Relaxed structures from a DFT study of SiMe3(NEt2) adsorbed on α-cristobalite SiO2(101) with 2.4 OSiMe3 and 2.4 OH per nm²

They can include metastable forms and reference structures, such as a clean host or a free molecule. Learned potentials proposed many of the starting structures, and made any amorphous part.

A slab (C19H67NO64Si37), relaxed in r2SCAN+rVV10 with the first 40 atoms held:
188
Lattice="12.8567 0 0 -2.0524 12.6918 0 0 0 33" pbc="T T F"
H 7.08 2.814 5
H 3.353 5.987 5
H -0.375 9.16 5
H 8.755 12.333 5
H 1.73 0.184 5.474
H 10.859 3.357 5.474
H 7.132 6.53 5.474
H 3.405 9.703 5.474
O 5.86 1.102 6.332
O 2.133 4.275 6.332
O 11.262 7.448 6.332
O 7.535 10.621 6.332
Si 6.589 2.542 6.355
Si 2.862 5.715 6.355
Si -0.866 8.888 6.355
Si 8.264 12.061 6.355
Si 2.254 0.294 6.843
O 9.267 0.518 6.773
Si 11.383 3.467 6.843
O 5.539 3.691 6.773
Si 7.656 6.64 6.843
O 1.812 6.864 6.773
Si 3.929 9.813 6.843
O 10.941 10.037 6.773
O 0 2.816 6.898
O 9.129 5.989 6.898
O 5.402 9.162 6.898
O 1.675 12.335 6.898
Si 5.232 0.017 7.345
O 2.383 1.84 7.29
Si 1.505 3.19 7.345
O 11.512 5.013 7.29
Si 10.634 6.363 7.345
O 7.785 8.186 7.29
Si 6.907 9.536 7.345
O 4.058 11.358 7.29
O 7.806 2.577 7.414
O 4.078 5.75 7.414
O 0.351 8.923 7.414
O 9.48 12.096 7.414
Si 9.104 1.721 7.841
Si 5.376 4.892 7.846
Si 1.649 8.071 7.834
O 10.41 2.671 7.866
O 6.682 5.842 7.865
O 2.958 9.015 7.864
Si 10.777 11.235 7.853
O -0.774 12.19 7.865
O 5.28 0.638 8.836
O 10.678 6.984 8.836
O 6.971 10.15 8.841
O 1.493 3.797 8.86
O 8.892 1.126 9.323
O 5.168 4.297 9.33
O 1.417 7.49 9.314
O 10.584 10.641 9.344
O 5.934 8.178 10.214
O 2.117 11.386 10.194
Si 4.84 0.161 10.313
O 0.483 1.883 10.32
O 9.659 5.034 10.258
Si 10.278 6.527 10.33
Si 6.535 9.674 10.319
Si 1.127 3.363 10.379
O 3.654 6.956 10.602
O 11.087 0.586 10.707
O 7.381 3.787 10.685
Si 2.156 7.527 10.744
Si 9.577 1.141 10.783
Si 5.864 4.318 10.788
O -0.11 10.092 10.78
Si -1.619 10.665 10.826
O 3.735 1.177 10.904
O 9.161 7.534 10.918
O 5.391 10.666 10.88
O 0.044 4.348 11.084
Si 5.115 7.225 11.237
O 6.112 0.179 11.302
Si 12.555 0.879 11.321
O 2.447 3.411 11.308
Si 8.861 4.058 11.279
O 11.573 6.59 11.288
O 7.779 9.727 11.342
Si 1.394 10.419 11.28
O 9.626 2.64 11.399
O 5.887 5.817 11.402
O 2.21 9.024 11.363
O -1.553 12.173 11.412
O 8.711 0.174 11.734
O 1.331 6.568 11.728
Si 3.662 2.49 11.845
O 5.032 3.343 11.763
O 10.35 9.739 11.804
Si 5.306 11.982 11.819
Si -0.048 5.748 11.899
Si 9.014 8.832 11.88
O 5.028 7.872 12.72
O 12.497 1.473 12.831
O 8.837 4.683 12.775
H 4.674 8.761 12.823
O 1.452 11.081 12.761
H 8.486 5.571 12.891
H 1.088 11.963 12.882
H 12.117 2.348 12.96
H 0.021 8.619 13.122
O 5.107 11.518 13.344
O 3.426 2.003 13.359
O 8.747 8.315 13.369
O -0.241 5.557 13.491
H 7.722 1.912 13.698
H 6.007 1.557 13.922
H 11.313 8.358 13.872
H 2.537 6.966 14.054
C -0.47 8.351 14.058
H 4.166 4.941 14.175
H 7.79 12.47 14.311
C 6.993 1.472 14.384
H 1.122 3.811 14.372
H 6.31 9.593 14.589
H 5.466 3.869 14.694
Si 0.133 6.703 14.666
Si 5.374 12.386 14.748
H -0.243 9.144 14.775
H 10.978 2.109 14.885
Si 3.3 2.706 14.865
C 4.441 4.181 14.91
H 10.927 3.875 14.968
H 7.564 5.834 15.04
C 1.967 6.792 14.968
H 5.869 7.95 15.034
Si 8.325 8.189 14.966
H 0.911 2.236 15.137
C 1.518 3.145 15.14
H 9.326 5.89 15.081
C 6.575 8.757 15.237
C 7.173 12.274 15.193
H 6.998 2.083 15.29
H 9.498 2.921 15.386
H 2.349 5.887 15.441
C 8.421 6.387 15.436
C 10.587 2.956 15.452
H 9.665 10.201 15.519
H 2.17 7.628 15.645
H 7.448 11.296 15.588
H 3.238 11.591 15.689
H 9.485 0.334 15.944
H 4.435 4.656 15.895
H 3.256 0.504 15.981
C 9.509 9.22 15.974
C 4.276 11.602 16.028
H 4.855 1.238 16.141
C 3.787 1.446 16.141
H 1.392 3.634 16.11
H 10.484 8.743 16.078
H 12.074 0.645 16.15
H 11.086 6.139 16.194
H 4.581 10.568 16.196
C -0.686 6.218 16.263
H 6.446 9.075 16.275
H 8.389 6.286 16.525
H -0.302 5.265 16.628
C 11.052 2.885 16.904
H 12.12 3.127 16.958
H -0.454 6.976 17.017
H 9.106 9.378 16.979
H 4.315 12.124 16.987
H 3.516 1.807 17.137
C 11.828 0.586 17.219
H 7.594 1.595 17.445
H 9.349 12.283 17.366
N 10.816 1.586 17.525
H 10.546 3.664 17.485
H -1.063 12.664 17.735
H 0.7 1.702 17.93
H 8.159 3.204 17.891
C 0.249 0.714 18.046
C 8.039 2.18 18.253
H 7.063 11.755 18.27
Si 9.666 1.429 18.802
H 0.038 0.563 19.107
H 7.322 2.206 19.078
C 7.377 12.301 19.163
H 8.287 11.832 19.544
H 6.601 12.171 19.921
H 10.384 3.37 20.187
C 10.207 2.306 20.369
H 11.135 1.882 20.76
H 9.449 2.231 21.153

A slab (C19H67NO64Si37), relaxed in r2SCAN+rVV10 with the first 40 atoms held:
188
Lattice="12.8567 0 0 -2.0524 12.6918 0 0 0 33" pbc="T T F"
H 7.08 2.814 5
H 3.353 5.987 5
H -0.375 9.16 5
H 8.755 12.333 5
H 1.73 0.184 5.474
H 10.859 3.357 5.474
H 7.132 6.53 5.474
H 3.405 9.703 5.474
O 5.86 1.102 6.332
O 2.133 4.275 6.332
O 11.262 7.448 6.332
O 7.535 10.621 6.332
Si 6.589 2.542 6.355
Si 2.862 5.715 6.355
Si -0.866 8.888 6.355
Si 8.264 12.061 6.355
Si 2.254 0.294 6.843
O 9.267 0.518 6.773
Si 11.383 3.467 6.843
O 5.539 3.691 6.773
Si 7.656 6.64 6.843
O 1.812 6.864 6.773
Si 3.929 9.813 6.843
O 10.941 10.037 6.773
O 0 2.816 6.898
O 9.129 5.989 6.898
O 5.402 9.162 6.898
O 1.675 12.335 6.898
Si 5.232 0.017 7.345
O 2.383 1.84 7.29
Si 1.505 3.19 7.345
O 11.512 5.013 7.29
Si 10.634 6.363 7.345
O 7.785 8.186 7.29
Si 6.907 9.536 7.345
O 4.058 11.358 7.29
O 7.806 2.577 7.414
O 4.078 5.75 7.414
O 0.351 8.923 7.414
O 9.48 12.096 7.414
Si 9.104 1.723 7.832
Si 5.377 4.892 7.847
Si 1.648 8.068 7.841
O 10.411 2.671 7.866
O 6.681 5.846 7.866
O 2.957 9.015 7.866
Si 10.778 11.234 7.855
O -0.774 12.189 7.865
O 5.274 0.631 8.836
O 1.543 3.801 8.847
O 10.677 6.999 8.831
O 6.923 10.15 8.849
O 8.875 1.121 9.304
O 5.187 4.295 9.334
O 1.426 7.486 9.326
O 10.588 10.641 9.347
O 9.595 5.068 10.203
Si 4.837 0.185 10.322
O 0.496 1.874 10.271
Si 1.127 3.359 10.345
Si 10.244 6.547 10.318
O 5.86 8.231 10.266
Si 6.5 9.713 10.348
O 2.126 11.401 10.257
O 11.097 0.573 10.63
Si 9.603 1.161 10.739
O 3.62 6.93 10.681
O 7.372 3.768 10.758
Si 5.86 4.327 10.803
Si 2.123 7.518 10.78
O -0.112 10.101 10.796
Si -1.622 10.67 10.833
O 3.728 1.214 10.882
O 0.013 4.368 10.941
O 9.139 7.565 10.906
O 5.398 10.723 10.969
O 6.115 0.246 11.302
Si 12.549 0.886 11.274
O 9.695 2.672 11.315
O 2.4 3.417 11.337
Si 8.881 4.065 11.257
O 11.523 6.576 11.298
Si 5.09 7.229 11.279
O 7.771 9.754 11.338
Si 1.387 10.419 11.318
O 5.906 5.839 11.39
O 2.195 9.018 11.388
O -1.559 12.184 11.41
O 8.734 0.244 11.727
Si 3.636 2.506 11.849
O 4.988 3.388 11.778
O 1.264 6.58 11.763
O 10.345 9.747 11.813
Si -0.091 5.704 11.851
Si 8.999 8.854 11.881
Si 5.317 12.08 11.854
O 12.44 1.516 12.764
O 8.955 4.674 12.757
O 5.036 7.835 12.784
O 1.424 11.05 12.812
H 12.085 2.406 12.86
H 4.621 8.693 12.914
H 1.117 11.954 12.939
H 8.448 5.468 12.951
O 3.408 1.983 13.352
O -0.3 5.3 13.392
O 8.73 8.352 13.377
O 5.133 11.762 13.418
H 7.62 2.205 13.499
H -0.097 8.34 13.495
H 11.059 8.058 13.874
H 5.967 1.81 13.97
H 6.677 6.098 14.024
H 3.687 5.005 14.072
H 9.906 0.661 14.173
H 6.371 9.881 14.198
H -1.21 12.034 14.218
C 7.007 1.787 14.301
C -0.785 7.975 14.264
H 0.903 3.528 14.42
H 5.142 4.146 14.58
Si 7.569 0.058 14.716
Si 3.189 2.689 14.85
C 4.091 4.319 14.822
Si -0.309 6.251 14.767
H 2.112 6.758 14.8
Si 7.966 8.073 14.824
C 7.322 6.325 14.877
H 10.942 10.564 14.888
C 9.416 0.098 14.97
H 0.882 1.862 14.988
H 8.098 5.563 14.962
H 7.806 11.793 14.99
C 1.36 2.835 15.127
H -0.693 8.658 15.111
C 6.554 9.257 15.071
C -1.713 11.616 15.095
H 7.109 2.455 15.161
H 10.188 12.135 15.199
H 5.629 8.722 15.295
H 10.374 5.323 15.498
C 1.386 6.38 15.524
H 4.048 4.826 15.788
H 6.69 6.233 15.766
H 3.682 0.524 15.942
H 9.654 0.588 15.918
H 1.76 5.439 15.922
C 11.376 5.391 15.927
H 6.772 9.916 15.913
H 3.575 11.873 15.956
C 3.922 1.57 16.14
H 1.137 3.179 16.14
H 11.729 4.37 16.1
H 10.056 7.683 16.126
H 5.006 1.661 16.196
C 9.184 8.33 16.202
H 9.528 9.366 16.249
H 0.114 11.315 16.191
C 4.626 12.047 16.19
H 1.342 7.099 16.348
C -0.861 11.791 16.348
H 1.401 0.163 16.488
H 5.059 11.098 16.502
H 11.964 1.256 16.893
H 11.305 5.887 16.898
H 6.723 0.04 17.04
H 3.514 1.815 17.125
H -1.013 9.261 17.065
H 8.688 8.11 17.153
H 8.167 11.329 17.354
N -1.449 11.252 17.568
C -1.006 9.919 17.944
H 1.131 10.314 17.92
C 12.207 1.166 17.954
H 0.3 1.68 18.122
C 8.526 11.307 18.384
H 11.438 1.703 18.515
Si 10.231 12.079 18.524
H 11.12 9.482 18.634
C 0.377 9.892 18.588
H 8.532 10.264 18.71
H 0.678 8.868 18.826
H 7.8 11.84 19.006
H 0.382 10.477 19.509
C 10.716 12.013 20.333
H -1.191 12.523 20.509
H 10.822 10.984 20.686
H 9.956 12.491 20.958

A slab (C19H67NO64Si37), relaxed in r2SCAN+rVV10 with the first 40 atoms held:
188
Lattice="12.8567 0 0 -2.0524 12.6918 0 0 0 33" pbc="T T F"
H 7.08 2.814 5
H 3.353 5.987 5
H -0.375 9.16 5
H 8.755 12.333 5
H 1.73 0.184 5.474
H 10.859 3.357 5.474
H 7.132 6.53 5.474
H 3.405 9.703 5.474
O 5.86 1.102 6.332
O 2.133 4.275 6.332
O 11.262 7.448 6.332
O 7.535 10.621 6.332
Si 6.589 2.542 6.355
Si 2.862 5.715 6.355
Si -0.866 8.888 6.355
Si 8.264 12.061 6.355
Si 2.254 0.294 6.843
O 9.267 0.518 6.773
Si 11.383 3.467 6.843
O 5.539 3.691 6.773
Si 7.656 6.64 6.843
O 1.812 6.864 6.773
Si 3.929 9.813 6.843
O 10.941 10.037 6.773
O 0 2.816 6.898
O 9.129 5.989 6.898
O 5.402 9.162 6.898
O 1.675 12.335 6.898
Si 5.232 0.017 7.345
O 2.383 1.84 7.29
Si 1.505 3.19 7.345
O 11.512 5.013 7.29
Si 10.634 6.363 7.345
O 7.785 8.186 7.29
Si 6.907 9.536 7.345
O 4.058 11.358 7.29
O 7.806 2.577 7.414
O 4.078 5.75 7.414
O 0.351 8.923 7.414
O 9.48 12.096 7.414
Si 9.104 1.721 7.84
Si 5.376 4.892 7.844
Si 1.648 8.071 7.833
O 10.41 2.671 7.866
O 6.682 5.843 7.865
O 2.958 9.015 7.865
Si 10.777 11.235 7.855
O -0.774 12.19 7.865
O 5.285 0.634 8.838
O 10.682 6.985 8.835
O 6.966 10.155 8.838
O 1.495 3.787 8.863
O 8.889 1.128 9.32
O 5.168 4.296 9.328
O 1.415 7.489 9.313
O 10.587 10.643 9.347
O 5.924 8.185 10.207
O 2.11 11.392 10.201
Si 4.841 0.164 10.316
O 9.664 5.033 10.252
Si 10.279 6.528 10.328
Si 6.528 9.679 10.316
O 0.491 1.88 10.352
Si 1.131 3.363 10.386
O 3.65 6.95 10.597
O 11.088 0.587 10.696
O 7.386 3.788 10.677
Si 2.154 7.527 10.742
Si 9.579 1.143 10.777
Si 5.87 4.321 10.783
O -0.113 10.091 10.791
Si -1.623 10.662 10.832
O 3.74 1.189 10.898
O 9.155 7.532 10.909
O 5.388 10.671 10.884
O 0.046 4.357 11.07
Si 5.111 7.225 11.228
O 6.108 0.178 11.313
Si 12.546 0.874 11.338
O 2.452 3.421 11.315
Si 8.865 4.058 11.272
O 11.567 6.592 11.294
O 7.777 9.73 11.332
Si 1.394 10.418 11.284
O 9.631 2.641 11.396
O 5.895 5.823 11.391
O 2.216 9.026 11.357
O -1.561 12.168 11.425
O 8.714 0.178 11.73
O 1.326 6.577 11.731
Si 3.67 2.498 11.844
O 5.04 3.351 11.763
O 10.345 9.731 11.805
Si 5.309 11.987 11.824
Si -0.049 5.749 11.898
Si 9.005 8.829 11.872
O 5.021 7.871 12.711
O 8.837 4.688 12.767
H 4.646 8.751 12.815
O 1.455 11.07 12.769
O 12.456 1.451 12.853
H 8.489 5.579 12.873
H 1.089 11.952 12.896
H 12.021 2.296 12.998
H 0.011 8.624 13.175
O 3.445 2.008 13.358
O 8.719 8.305 13.356
O 5.132 11.528 13.354
O -0.237 5.54 13.486
H 7.83 1.909 13.692
H 6.112 1.582 13.927
H 11.294 8.315 13.891
H 2.532 6.963 14.054
C -0.493 8.323 14.096
H 4.187 4.951 14.155
H 7.871 12.52 14.345
C 7.098 1.486 14.387
H 1.156 3.823 14.387
H 6.235 9.524 14.59
H 5.49 3.884 14.674
Si 0.132 6.672 14.674
H -0.294 9.103 14.836
Si 5.442 12.391 14.752
Si 3.332 2.716 14.862
C 4.466 4.196 14.894
H 7.607 5.786 15.018
H 9.366 5.933 15.041
C 1.966 6.781 14.969
H 5.853 7.87 15.041
Si 8.297 8.172 14.952
H 0.948 2.226 15.102
C 1.546 3.139 15.141
H 10.096 2.175 15.153
C 6.536 8.698 15.234
C 7.242 12.199 15.181
H 7.117 2.106 15.285
H 2.359 5.88 15.439
C 8.441 6.374 15.413
H 7.49 11.161 15.405
H 9.83 3.889 15.453
H 9.702 10.153 15.455
H 11.446 3.212 15.617
H 2.162 7.617 15.648
H 3.3 11.626 15.697
H 12.317 0.381 15.767
C 10.385 3.012 15.792
H 3.377 0.496 15.949
H 4.463 4.677 15.876
C 9.482 9.207 15.954
C 4.336 11.634 16.042
H 9.583 0.1 16.052
C 3.851 1.463 16.133
H 1.404 3.598 16.124
H 10.429 8.691 16.117
H 4.93 1.31 16.151
H 11.097 6.065 16.192
H 4.632 10.599 16.224
C -0.674 6.133 16.258
H 6.41 9.013 16.274
H 8.429 6.263 16.501
H 0.99 0.108 16.623
H -0.303 5.156 16.568
C 12.759 0.128 16.733
H 9.053 9.438 16.933
H 10.384 11.811 16.997
H 4.371 12.167 16.995
H 3.544 1.794 17.13
H -0.431 6.845 17.052
H 7.84 1.446 17.374
H -0.167 2.13 17.504
H 7.645 3.19 17.539
Si 10.043 2.624 17.591
C 12.342 1.134 17.8
C 8.219 2.328 17.892
N 10.902 1.185 18.017
H 10.084 5.01 18.331
H 11.634 4.242 18.645
H 8.791 11.862 18.553
H 7.25 12.68 18.61
H 0.007 0.91 18.742
C 10.554 4.08 18.66
C 10.364 0.115 18.839
H 8.005 2.208 18.957
H 10.262 3.904 19.699
C 10.532 0.335 20.341
H 11.581 0.476 20.605
H 9.985 1.224 20.662
H 8.103 12.171 20.908

A slab (C19H67NO64Si37), relaxed in r2SCAN+rVV10 with the first 40 atoms held:
188
Lattice="12.8567 0 0 -2.0524 12.6918 0 0 0 33" pbc="T T F"
H 7.08 2.814 5
H 3.353 5.987 5
H -0.375 9.16 5
H 8.755 12.333 5
H 1.73 0.184 5.474
H 10.859 3.357 5.474
H 7.132 6.53 5.474
H 3.405 9.703 5.474
O 5.86 1.102 6.332
O 2.133 4.275 6.332
O 11.262 7.448 6.332
O 7.535 10.621 6.332
Si 6.589 2.542 6.355
Si 2.862 5.715 6.355
Si -0.866 8.888 6.355
Si 8.264 12.061 6.355
Si 2.254 0.294 6.843
O 9.267 0.518 6.773
Si 11.383 3.467 6.843
O 5.539 3.691 6.773
Si 7.656 6.64 6.843
O 1.812 6.864 6.773
Si 3.929 9.813 6.843
O 10.941 10.037 6.773
O 0 2.816 6.898
O 9.129 5.989 6.898
O 5.402 9.162 6.898
O 1.675 12.335 6.898
Si 5.232 0.017 7.345
O 2.383 1.84 7.29
Si 1.505 3.19 7.345
O 11.512 5.013 7.29
Si 10.634 6.363 7.345
O 7.785 8.186 7.29
Si 6.907 9.536 7.345
O 4.058 11.358 7.29
O 7.806 2.577 7.414
O 4.078 5.75 7.414
O 0.351 8.923 7.414
O 9.48 12.096 7.414
Si 9.108 1.718 7.848
Si 5.374 4.895 7.834
Si 1.647 8.068 7.834
O 10.409 2.674 7.864
O 6.682 5.843 7.866
O 2.956 9.015 7.865
Si 10.777 11.236 7.852
O -0.772 12.186 7.866
O 5.261 0.634 8.845
O 10.688 7.014 8.822
O 6.951 10.155 8.844
O 1.511 3.781 8.862
O 8.958 1.106 9.334
O 5.138 4.294 9.307
O 1.42 7.465 9.307
O 10.566 10.645 9.34
O 9.757 4.981 10.159
O 5.945 8.159 10.185
O 2.143 11.36 10.194
Si 4.861 0.136 10.33
O 0.569 1.836 10.332
Si 10.325 6.492 10.302
Si 6.554 9.649 10.325
Si 1.182 3.334 10.389
O 7.424 3.81 10.522
O 3.673 6.916 10.566
Si 5.904 4.298 10.723
Si 2.178 7.493 10.727
O -0.103 10.058 10.712
O 11.137 0.618 10.831
Si 9.612 1.139 10.814
Si -1.616 10.62 10.81
O 9.171 7.43 10.938
O 3.765 1.114 11.002
O 5.44 10.618 10.981
O 0.109 4.334 11.076
Si 8.882 4.066 11.173
O 11.625 6.571 11.245
Si 5.133 7.19 11.198
Si 1.395 10.372 11.239
O 6.162 0.149 11.282
O 2.528 3.396 11.287
O 2.241 8.997 11.325
O 7.824 9.663 11.315
Si 12.64 0.877 11.376
O 9.589 2.64 11.413
O 5.917 5.788 11.367
O -1.55 12.112 11.447
O 5.135 3.276 11.695
O 1.371 6.555 11.744
O 8.756 0.146 11.752
O 10.383 9.639 11.765
Si 3.733 2.485 11.862
Si -0.01 5.727 11.887
Si 9.034 8.751 11.874
Si 5.342 11.974 11.864
O 8.787 4.793 12.616
H 8.445 5.692 12.636
O 5.041 7.842 12.68
O 1.402 10.99 12.738
O -0.114 1.659 12.78
H 4.721 8.747 12.758
H 0.894 11.789 12.908
H -0.059 8.69 13.251
O 3.548 2.144 13.426
O 8.744 8.251 13.37
O 5.101 11.581 13.407
H 3.922 5.272 13.54
O -0.249 5.569 13.472
H 9.413 11.85 13.463
H 12.424 1.422 13.662
H 7.969 1.68 13.744
H 6.232 1.944 13.66
H 11.175 8.309 13.82
H 5.39 4.449 14.069
C -0.633 8.338 14.111
H 11.189 3.37 14.169
H 1.13 3.937 14.248
H 2.387 7.175 14.223
H 1.51 0.231 14.289
H 10.281 0.98 14.281
C 7.035 1.574 14.3
H 9.434 3.27 14.279
H 7.037 5.756 14.328
H 9.979 10.396 14.254
C 4.371 4.708 14.361
C 9.447 11.332 14.425
H 6.402 9.756 14.55
Si -0.004 6.689 14.688
H 8.419 11.092 14.699
H 2.24 12.603 14.688
C 10.36 3.062 14.81
Si 3.428 3.154 14.755
Si 4.722 12.476 14.766
Si 8.091 7.937 14.869
H 5.638 8.211 14.923
H -0.516 9.085 14.9
H 8.645 5.492 15.012
C 1.628 3.413 15.062
C 7.757 6.121 15.061
C 1.795 6.924 15.106
C 6.494 8.847 15.146
H 2.81 10.98 15.072
H -0.281 11.381 15.122
C 10.442 1.591 15.175
H 7.107 2.232 15.169
H 1.137 2.445 15.167
H 4.43 5.377 15.222
C -0.687 12.391 15.233
C 2.983 12.043 15.254
H 2.249 6.058 15.584
H 10.372 3.692 15.701
Si 10.362 12.311 15.719
N 11.74 1.225 15.755
H 1.872 7.766 15.801
H 9.618 1.348 15.857
H 10.329 8.308 15.948
H 1.968 0.204 15.99
H 1.465 3.972 15.986
H 10.871 5.945 15.987
H 7.299 5.986 16.047
H 6.87 11.904 15.96
H 5.203 2.127 16.205
C -0.923 6.085 16.189
C 9.282 8.457 16.202
H 6.443 9.133 16.2
C 5.814 12.007 16.206
C 4.152 2.395 16.295
H 2.821 12.239 16.316
H -0.518 5.132 16.535
H 9.139 9.505 16.452
H 3.602 1.514 16.626
H 12.256 3.072 16.609
H 5.475 11.073 16.657
C 12.102 2.037 16.921
H 7.778 0.097 16.967
H -0.828 6.804 17.007
H 4.07 3.149 17.084
H 9.075 7.875 17.105
H 0.22 1.694 17.285
H 10.88 10.579 17.427
C 10.329 11.522 17.422
H 10.143 2.462 17.767
H 9.319 11.322 17.787
C 11.089 2.005 18.061
H 10.815 12.183 18.145
H 10.883 0.984 18.386
H 11.472 2.566 18.916

A slab (C12H48O64Si36), relaxed in r2SCAN+rVV10 with the first 40 atoms held:
160
Lattice="12.8567 0 0 -2.0524 12.6918 0 0 0 29" pbc="T T F"
H 7.08 2.814 5
H 3.353 5.987 5
H -0.375 9.16 5
H 8.755 12.333 5
H 1.73 0.184 5.474
H 10.859 3.357 5.474
H 7.132 6.53 5.474
H 3.405 9.703 5.474
O 5.86 1.102 6.332
O 2.133 4.275 6.332
O 11.262 7.448 6.332
O 7.535 10.621 6.332
Si 6.589 2.542 6.355
Si 2.862 5.715 6.355
Si -0.866 8.888 6.355
Si 8.264 12.061 6.355
Si 2.254 0.294 6.843
O 9.267 0.518 6.773
Si 11.383 3.467 6.843
O 5.539 3.691 6.773
Si 7.656 6.64 6.843
O 1.812 6.864 6.773
Si 3.929 9.813 6.843
O 10.941 10.037 6.773
O 0 2.816 6.898
O 9.129 5.989 6.898
O 5.402 9.162 6.898
O 1.675 12.335 6.898
Si 5.232 0.017 7.345
O 2.383 1.84 7.29
Si 1.505 3.19 7.345
O 11.512 5.013 7.29
Si 10.634 6.363 7.345
O 7.785 8.186 7.29
Si 6.907 9.536 7.345
O 4.058 11.358 7.29
O 7.806 2.577 7.414
O 4.078 5.75 7.414
O 0.351 8.923 7.414
O 9.48 12.096 7.414
Si 9.104 1.722 7.835
Si 5.376 4.891 7.847
Si 1.649 8.069 7.838
O 10.41 2.671 7.866
O 6.681 5.844 7.866
O 2.957 9.016 7.865
Si 10.778 11.235 7.854
O -0.774 12.19 7.865
O 5.283 0.634 8.837
O 10.677 7.001 8.828
O 6.939 10.15 8.846
O 1.518 3.801 8.851
O 8.882 1.122 9.311
O 5.179 4.295 9.333
O 1.43 7.486 9.323
O 10.587 10.64 9.344
O 9.614 5.065 10.217
O 2.122 11.404 10.232
Si 4.841 0.183 10.321
O 0.488 1.886 10.302
Si 10.252 6.549 10.316
O 5.883 8.221 10.258
Si 6.513 9.707 10.341
Si 1.123 3.37 10.361
O 11.095 0.576 10.657
O 7.376 3.767 10.726
O 3.636 6.936 10.665
Si 9.597 1.16 10.753
Si 5.864 4.322 10.797
Si 2.14 7.525 10.769
O -0.109 10.097 10.787
Si -1.618 10.668 10.828
O 3.734 1.212 10.884
O 9.14 7.562 10.899
O 5.401 10.717 10.938
O 0.024 4.374 10.998
O 6.111 0.225 11.314
Si 12.55 0.881 11.295
O 9.682 2.67 11.335
O 2.419 3.427 11.322
Si 8.874 4.066 11.257
O 11.537 6.597 11.286
Si 5.105 7.225 11.271
O 7.775 9.754 11.342
Si 1.392 10.422 11.299
O 5.912 5.831 11.389
O 2.21 9.028 11.372
O -1.552 12.18 11.406
O 8.725 0.238 11.737
Si 3.643 2.508 11.846
O 5.004 3.378 11.779
O 1.285 6.592 11.757
O 10.349 9.745 11.807
Si 5.318 12.056 11.848
Si -0.081 5.737 11.868
Si 9.004 8.85 11.875
O 12.452 1.484 12.798
O 8.907 4.677 12.758
O 5.044 7.832 12.775
O 1.433 11.062 12.79
H 12.074 2.361 12.913
H 8.47 5.519 12.917
H 4.667 8.709 12.9
H 1.083 11.95 12.917
O 3.398 1.994 13.349
O -0.302 5.425 13.43
O 8.736 8.332 13.365
H 0.034 8.515 13.402
O 5.145 11.676 13.4
H 7.685 2.116 13.653
H 11.208 8.232 13.843
H 5.993 1.718 13.957
H 3.919 4.956 14.169
C -0.624 8.17 14.205
H 9.9 0.289 14.295
C 6.999 1.666 14.376
H 0.957 3.646 14.397
H 6.398 9.852 14.362
H 6.932 6.022 14.48
H 2.301 6.83 14.46
H 5.28 3.967 14.695
Si -0.129 6.458 14.737
Si 5.452 12.604 14.757
Si 3.199 2.672 14.86
C 4.239 4.218 14.91
Si 8.127 8.139 14.895
H -0.513 8.881 15.028
H 0.85 2.013 15.054
C 1.387 2.961 15.13
H 8.566 5.655 15.072
H 5.69 8.437 15.134
C 6.554 9.102 15.137
C 7.275 12.605 15.146
C 7.725 6.341 15.165
H 7.029 2.289 15.274
C 1.645 6.548 15.287
H 7.663 11.621 15.407
H 2.01 5.612 15.707
H 10.614 5.711 15.793
H 3.396 11.754 15.811
H 4.205 4.701 15.889
H 9.686 9.781 15.886
H 3.32 0.467 15.971
H 9.522 0.582 15.99
H 4.858 1.32 16.127
C 3.777 1.447 16.13
H 1.208 3.372 16.127
C 11.665 5.74 16.083
H 1.739 7.319 16.058
H 10.299 8.145 16.127
C 9.395 8.752 16.112
H 6.586 9.615 16.1
C 4.439 11.843 16.118
H 7.321 6.228 16.176
H 11.977 4.715 16.295
H 4.799 10.841 16.353
H 11.745 6.314 17.01
H 4.473 12.438 17.034
H 3.484 1.786 17.127
H 8.967 8.741 17.119

The free adsorbate (C7H19NSi), relaxed in r2SCAN+rVV10:
28
C7H19NSi
Si -0.848 -0.161 0.79
C -1.069 -1.974 1.182
H -0.151 -2.434 1.554
H -1.399 -2.539 0.308
H -1.829 -2.09 1.958
C -0.307 0.741 2.345
H 0.612 0.315 2.755
H -0.118 1.8 2.149
H -1.075 0.687 3.122
C -2.478 0.582 0.242
H -2.372 1.631 -0.043
H -3.213 0.54 1.05
H -2.887 0.045 -0.615
C 2.551 -0.929 0.081
C 1.305 -1.014 -0.8
N 0.296 -0.013 -0.497
C 0.531 1.291 -1.104
C 0.036 1.378 -2.544
H 3.301 -1.663 -0.225
H 3.007 0.061 0.024
H 2.296 -1.119 1.125
H 1.595 -0.919 -1.853
H 0.861 -2.008 -0.704
H 0.03 2.062 -0.509
H 1.6 1.54 -1.065
H 0.509 0.618 -3.168
H -1.043 1.218 -2.582
H 0.258 2.355 -2.978
